Relaxed structures: Pd8In2Bi

One point defect at a time was put into Pd8In2Bi: Bi-on-Pd antisite (site 1 of 3); In interstitial. The perfect cell has 33 atoms. Its lattice was held, and the atoms relaxed.

Pd8In2Bi (P4/mmm), relaxed in r2SCAN:
{"group": "P4/mmm", "cell": {"a": 4.029, "c": 11.659}, "sites": [["Bi", "1a", 0, 0, 0], ["In", "2h", 0.5, 0.5, 0.3312], ["Pd", "2e", 0, 0.5, 0.5], ["Pd", "2g", 0, 0, 0.3301], ["Pd", "4i", 0, 0.5, 0.1614]]}

Pd8In2Bi (P4/mmm), relaxed in PBEsol:
{"group": "P4/mmm", "cell": {"a": 3.992, "c": 11.613}, "sites": [["Bi", "1a", 0, 0, 0], ["In", "2h", 0.5, 0.5, 0.3312], ["Pd", "2e", 0, 0.5, 0.5], ["Pd", "2g", 0, 0, 0.3304], ["Pd", "4i", 0, 0.5, 0.1615]]}

A neutral Bi-on-Pd antisite (site 1 of 3) in Pd8In2Bi (P4/mmm), 33-atom cell, relaxed in r2SCAN:
{"group": "P2/m", "cell": {"a": 5.698, "b": 11.659, "c": 9.009, "beta": 108.43}, "sites": [["Bi", "1d", 0.5, 0, 0], ["Bi", "1h", 0.5, 0.5, 0.5], ["Bi", "2m", 0.1782, 0, 0.3361], ["In", "2i", 0, 0.3316, 0], ["In", "4o", 0.3121, 0.3162, 0.6798], ["Pd", "1f", 0, 0.5, 0.5], ["Pd", "2j", 0.5, 0.3296, 0], ["Pd", "2k", 0, 0.156, 0.5], ["Pd", "2l", 0.5, 0.1625, 0.5], ["Pd", "2n", 0.1586, 0.5, 0.8338], ["Pd", "2n", 0.3482, 0.5, 0.1685], ["Pd", "4o", 0.1536, 0.155, 0.84], ["Pd", "4o", 0.1773, 0.3278, 0.3345], ["Pd", "4o", 0.3398, 0.1599, 0.1671]]}

A neutral Bi-on-Pd antisite (site 1 of 3) in Pd8In2Bi (P4/mmm), 33-atom cell, relaxed in PBEsol:
{"group": "P2/m", "cell": {"a": 5.646, "b": 11.613, "c": 8.926, "beta": 108.44}, "sites": [["Bi", "1d", 0.5, 0, 0], ["Bi", "1h", 0.5, 0.5, 0.5], ["Bi", "2m", 0.1784, 0, 0.336], ["In", "2i", 0, 0.3315, 0], ["In", "4o", 0.3127, 0.3167, 0.6791], ["Pd", "1f", 0, 0.5, 0.5], ["Pd", "2j", 0.5, 0.3297, 0], ["Pd", "2k", 0, 0.156, 0.5], ["Pd", "2l", 0.5, 0.1628, 0.5], ["Pd", "2n", 0.1588, 0.5, 0.8332], ["Pd", "2n", 0.3472, 0.5, 0.168], ["Pd", "4o", 0.1541, 0.1551, 0.8398], ["Pd", "4o", 0.1773, 0.3277, 0.3345], ["Pd", "4o", 0.3398, 0.16, 0.1671]]}

A neutral In interstitial in Pd8In2Bi (P4/mmm), 33-atom cell, relaxed in r2SCAN:
{"group": "Cmmm", "cell": {"a": 5.698, "b": 17.093, "c": 11.659}, "sites": [["Bi", "2b", 0, 0.5, 0], ["Bi", "4i", 0, 0.1829, 0], ["In", "2a", 0, 0, 0], ["In", "4k", 0, 0, 0.3325], ["In", "8n", 0, 0.3345, 0.3369], ["Pd", "4f", 0.25, 0.25, 0.5], ["Pd", "4l", 0, 0.5, 0.3288], ["Pd", "8m", 0.25, 0.25, 0.1731], ["Pd", "8n", 0, 0.1648, 0.3344], ["Pd", "8q", 0.2494, 0.418, 0.5], ["Pd", "16r", 0.249, 0.0855, 0.1616]]}

A neutral In interstitial in Pd8In2Bi (P4/mmm), 33-atom cell, relaxed in PBEsol:
{"group": "Cmmm", "cell": {"a": 5.646, "b": 16.937, "c": 11.613}, "sites": [["Bi", "2b", 0, 0.5, 0], ["Bi", "4i", 0, 0.1834, 0], ["In", "2a", 0, 0, 0], ["In", "4k", 0, 0, 0.332], ["In", "8n", 0, 0.3346, 0.337], ["Pd", "4f", 0.25, 0.25, 0.5], ["Pd", "4l", 0, 0.5, 0.3285], ["Pd", "8m", 0.25, 0.25, 0.1732], ["Pd", "8n", 0, 0.1648, 0.3345], ["Pd", "8q", 0.2496, 0.4181, 0.5], ["Pd", "16r", 0.2493, 0.0856, 0.1613]]}
